Relaxed structures: I4/m CsAgO(100) on R-3 Y6WO12(01-12)

1 cell of CsAgO(100) on 1 of Y6WO12(01-12), with [001] along [01-1-1]; the film is strained by +4.4% and −3.8% in the plane and +0.6% along its normal. The learned potential PET-MAD placed the film on the substrate, for up to three pairs of terminations. DFT then relaxed up to 6 Å on each side of the interface, with the rest of the substrate held and the rest of the film rigid, and the same atoms of each slab alone.

The interface (16 Ag, 16 Cs, 76 O, 5 W and 30 Y atoms), relaxed in r2SCAN+rVV10:
143
Lattice="6.4185 0 0 0 9.7368 0 0 0 56" pbc="T T F"
Y 4.757 5.492 7.37
O 5.141 3.493 7.621
O 2.298 8.449 8.014
O 6.058 6.76 8.239
O 2.605 1.571 8.307
Y 0.389 2.398 8.573
O 3.641 5.606 9.11
Y 1.548 6.46 9.18
W 2.592 9.689 9.294
O 1.448 4.049 9.384
O 4.447 9.332 9.447
Y 3.52 3.224 9.681
O 0.802 0.462 9.758
O 5.582 2.84 10.304
Y 4.769 7.244 10.33
O 2.404 8.078 10.548
O 3.182 1.252 10.9
O 0.284 6.129 10.926
Y 5.463 0.798 11.265
Y 0.582 4.056 11.61
O 2.951 3.86 11.899
O 5.742 8.454 11.874
O 3.769 6.449 12.366
Y 1.265 7.478 12.45
O 0.52 2.073 12.535
Y 2.526 1.447 13.138
O 5.376 4.354 13.275
O 4.63 0.777 13.35
W 3.518 4.868 13.445
O 2.406 8.96 13.54
O 1.66 5.382 13.615
Y 4.51 8.29 13.752
Y 5.769 2.277 14.446
O 0.095 7.718 14.388
O 3.3 3.273 14.518
O 4.08 5.95 14.948
O 1.274 1.242 15.038
Y 0.039 5.698 15.304
Y 1.545 8.907 15.655
O 0.31 3.626 15.921
O 3.923 8.655 16.011
O 4.702 1.595 16.441
Y 2.234 2.592 16.514
O 1.489 6.888 16.571
Y 3.493 6.315 17.208
O 6.343 9.223 17.345
O 5.596 5.646 17.42
W 4.485 0 17.514
O 3.373 4.091 17.609
O 2.627 0.514 17.684
Y 5.477 3.422 17.822
O 1.062 2.849 18.458
Y 0.318 7.145 18.515
O 4.267 8.141 18.588
O 5.047 1.081 19.018
O 2.241 6.111 19.108
Y 1.006 0.83 19.374
Y 2.512 4.038 19.725
O 1.277 8.495 19.991
O 4.889 3.787 20.081
O 5.669 6.464 20.511
O 2.456 2.019 20.641
Y 3.2 7.46 20.583
Y 4.46 1.447 21.277
O 0.891 4.354 21.414
O 0.145 0.777 21.489
W 5.452 4.868 21.584
O 4.34 8.96 21.679
O 3.594 5.382 21.754
Y 0.025 8.29 21.891
O 2.03 7.688 22.508
Y 1.28 2.271 22.584
O 5.219 3.279 22.659
O 6.016 5.922 23.101
O 3.209 1.274 23.158
Y 1.958 5.673 23.39
Y 3.501 8.936 23.764
O 2.228 3.619 24.111
O 5.821 8.542 24.15
O 0.224 1.613 24.552
Y 4.152 2.561 24.689
O 3.406 6.885 24.699
Y 5.435 6.452 25.354
O 1.807 9.214 25.352
O 4.529 0.423 25.621
O 1.115 5.683 25.563
W 6.398 0.026 25.667
O 5.302 4.167 25.715
Y 0.996 3.391 25.962
Y 2.185 7.217 26.454
O 3.028 2.923 26.714
O 6.344 8.151 26.755
O 0.303 1.164 27.1
O 3.976 6.273 27.376
Y 4.47 4.219 27.729
Cs 3.016 0.431 27.935
O 0.244 4.236 28.223
Ag 1.202 5.96 29.043
Ag 1.947 3.391 29.072
O 3.889 2.898 29.66
Cs 5.12 7.69 29.667
Cs 6.15 1.46 29.932
O 1.985 7.665 29.968
Ag 3.338 3.795 31.424
Ag 2.378 6.39 31.543
Cs 2.603 0.066 31.952
O 5.773 9.729 32.224
O 2.778 4.969 33.002
Cs 6.036 4.897 33.101
Ag 5.862 1.425 33.681
Ag 5.862 8.331 33.687
O 5.859 2.848 35.144
Cs 2.649 2.936 35.143
Cs 2.654 6.818 35.152
O 5.866 6.908 35.151
Ag 5.861 1.431 36.612
Ag 5.864 8.327 36.616
Cs 5.861 4.876 37.202
O 2.653 4.875 37.3
O 5.863 0.012 38.086
Cs 2.652 0.009 38.184
Ag 2.653 3.462 38.778
Ag 2.653 6.293 38.772
Cs 5.863 1.949 40.243
O 2.657 2.04 40.242
O 2.65 7.716 40.235
Cs 5.858 7.804 40.234
Ag 2.654 3.459 41.708
Ag 2.652 6.299 41.704
Cs 2.651 0.008 42.293
O 5.854 0.011 42.353
O 2.648 4.881 43.197
Cs 5.86 4.876 43.365
Ag 5.862 1.424 43.83
Ag 5.853 8.333 43.829
O 5.87 2.828 45.292
Cs 2.652 2.946 45.289
Cs 2.648 6.804 45.294
O 5.847 6.927 45.292
Ag 5.858 1.459 46.797
Ag 5.857 8.303 46.791
O 5.854 0.01 48.22
Cs 2.646 9.735 48.636

The strained slab of I4/m CsAgO(100) alone (16 Ag, 16 Cs and 16 O atoms), relaxed in r2SCAN+rVV10:
48
Lattice="6.4185 0 0 0 9.7368 0 0 0 35.84" pbc="T T F"
Cs 5.484 4.936 7.064
O 1.691 4.914 7.609
Ag 2.462 3.541 8.91
Ag 2.26 6.371 8.919
O 3.127 2.222 10.314
O 2.749 7.77 10.318
Cs 5.974 2.053 10.363
Cs 5.729 7.902 10.368
Ag 2.872 3.591 11.8
Ag 2.677 6.382 11.805
Cs 2.689 0.129 12.212
O 5.908 0.104 12.454
O 2.654 4.975 13.296
Cs 5.943 4.979 13.381
Ag 5.908 1.523 13.94
Ag 5.908 8.429 13.945
O 5.905 2.946 15.402
Cs 2.695 3.034 15.402
Cs 2.7 6.916 15.411
O 5.911 7.006 15.41
Ag 5.907 1.529 16.871
Ag 5.909 8.425 16.875
Cs 5.906 4.974 17.46
O 2.699 4.973 17.558
O 5.908 0.111 18.345
Cs 2.697 0.107 18.443
Ag 2.698 3.56 19.037
Ag 2.699 6.391 19.031
Cs 5.909 2.047 20.502
O 2.702 2.138 20.501
O 2.696 7.814 20.494
Cs 5.904 7.902 20.493
Ag 2.7 3.557 21.966
Ag 2.697 6.397 21.962
Cs 2.697 0.106 22.552
O 5.899 0.109 22.612
O 2.694 4.98 23.456
Cs 5.905 4.974 23.623
Ag 5.907 1.522 24.089
Ag 5.898 8.431 24.088
Cs 2.697 3.044 25.548
O 5.915 2.926 25.55
Cs 2.693 6.902 25.553
O 5.893 7.025 25.551
Ag 5.902 8.401 27.049
Ag 5.904 1.558 27.056
O 5.9 0.108 28.479
Cs 2.691 0.097 28.894

The interface (16 Ag, 16 Cs, 76 O, 5 W and 30 Y atoms), relaxed in r2SCAN+rVV10:
143
Lattice="6.4185 0 0 0 9.7368 0 0 0 56" pbc="T T F"
O 6.116 1.258 6.915
Y 6.283 9.087 7.735
O 2.111 8.631 7.943
Y 0.535 2.374 8.425
O 6.152 7.045 8.398
O 2.733 1.651 8.45
Y 1.646 6.368 9.138
O 4.524 9.268 9.202
O 3.716 5.506 9.349
W 2.695 9.717 9.345
O 1.423 4.129 9.377
O 0.73 0.428 9.573
Y 3.487 3.418 9.798
O 5.558 2.807 10.119
Y 4.873 7.079 10.228
O 2.448 8.135 10.48
O 3.169 1.045 10.929
O 0.381 6.11 10.938
Y 5.491 0.79 11.227
Y 0.536 4.03 11.527
O 5.745 8.457 11.827
O 2.902 3.747 11.933
O 3.763 6.407 12.351
Y 1.268 7.479 12.428
O 0.501 2.033 12.461
Y 2.526 1.447 13.121
O 4.63 0.777 13.333
O 5.376 4.354 13.258
W 3.518 4.868 13.428
O 2.406 8.96 13.523
O 1.66 5.382 13.597
Y 4.51 8.29 13.735
Y 5.769 2.277 14.429
O 0.095 7.718 14.371
O 3.3 3.273 14.501
O 4.08 5.95 14.931
O 1.274 1.242 15.021
Y 0.039 5.698 15.287
Y 1.545 8.907 15.638
O 0.31 3.626 15.904
O 3.923 8.655 15.994
O 4.702 1.595 16.424
Y 2.234 2.592 16.497
O 1.489 6.888 16.554
Y 3.493 6.315 17.19
O 6.343 9.223 17.328
O 5.596 5.646 17.402
W 4.485 0 17.497
O 3.373 4.091 17.592
O 2.627 0.514 17.667
Y 5.477 3.422 17.804
O 1.062 2.849 18.441
Y 0.318 7.145 18.498
O 4.267 8.141 18.571
O 5.047 1.081 19
O 2.241 6.111 19.09
Y 1.006 0.83 19.357
Y 2.512 4.038 19.708
O 1.277 8.495 19.974
O 4.889 3.787 20.064
O 5.669 6.464 20.493
O 2.456 2.019 20.623
Y 3.2 7.46 20.566
Y 4.46 1.447 21.26
O 0.891 4.354 21.397
O 0.145 0.777 21.472
W 5.452 4.868 21.567
O 3.594 5.382 21.736
O 4.34 8.96 21.662
Y 0.025 8.29 21.874
O 2.048 7.729 22.528
Y 1.294 2.245 22.611
O 5.239 3.318 22.666
O 6.01 6.036 22.995
O 3.225 1.255 23.196
Y 1.987 5.691 23.34
Y 3.447 8.921 23.83
O 2.265 3.632 24.064
O 5.772 8.66 24.114
O 0.132 1.593 24.655
Y 4.165 2.584 24.775
O 3.364 6.896 24.889
Y 5.438 6.373 25.129
O 1.052 5.705 25.259
O 1.78 9.239 25.498
O 5.274 4.225 25.728
W 6.302 9.711 25.707
O 4.458 0.4 25.874
Y 1.039 3.612 25.907
O 2.882 2.588 26.596
Y 1.94 7.139 26.646
O 6.203 7.987 26.612
O 0.381 0.919 27.262
Y 2.657 0.573 27.466
O 1.355 5.037 27.769
O 2.96 8.268 28.141
Cs 4.627 4.115 28.379
Ag 1.682 3.282 28.977
O 2.67 1.456 29.58
Ag 1.053 5.981 29.561
Cs 5.783 0.558 29.971
Cs 4.164 7.162 30.542
Ag 2.475 2.392 31.424
O 0.868 6.847 31.368
Ag 1.579 5.122 32.186
O 4.877 8.974 32.622
Cs 1.647 9.006 32.757
O 2.179 3.431 33.151
Cs 5.019 4.045 33.482
Ag 4.927 0.637 34.091
Ag 4.926 7.543 34.097
Cs 1.713 2.148 35.553
O 4.923 2.06 35.554
Cs 1.718 6.03 35.562
O 4.93 6.12 35.561
Ag 4.925 0.643 37.023
Ag 4.928 7.539 37.027
Cs 4.925 4.088 37.612
O 1.717 4.087 37.71
O 4.927 8.961 38.496
Cs 1.716 8.958 38.595
Ag 1.717 2.674 39.189
Ag 1.717 5.505 39.183
O 1.714 6.928 40.645
Cs 4.923 7.016 40.645
Cs 4.928 1.161 40.654
O 1.721 1.252 40.653
Ag 1.719 2.671 42.118
Ag 1.716 5.511 42.114
Cs 1.715 8.956 42.703
O 4.918 8.959 42.764
O 1.712 4.093 43.608
Cs 4.924 4.088 43.775
Ag 4.926 0.636 44.241
Ag 4.917 7.545 44.24
O 4.934 2.04 45.702
Cs 1.716 2.158 45.7
Cs 1.712 6.016 45.704
O 4.912 6.139 45.702
Ag 4.922 0.671 47.208
Ag 4.921 7.515 47.201
O 4.918 8.959 48.63
Cs 1.71 8.947 49.046
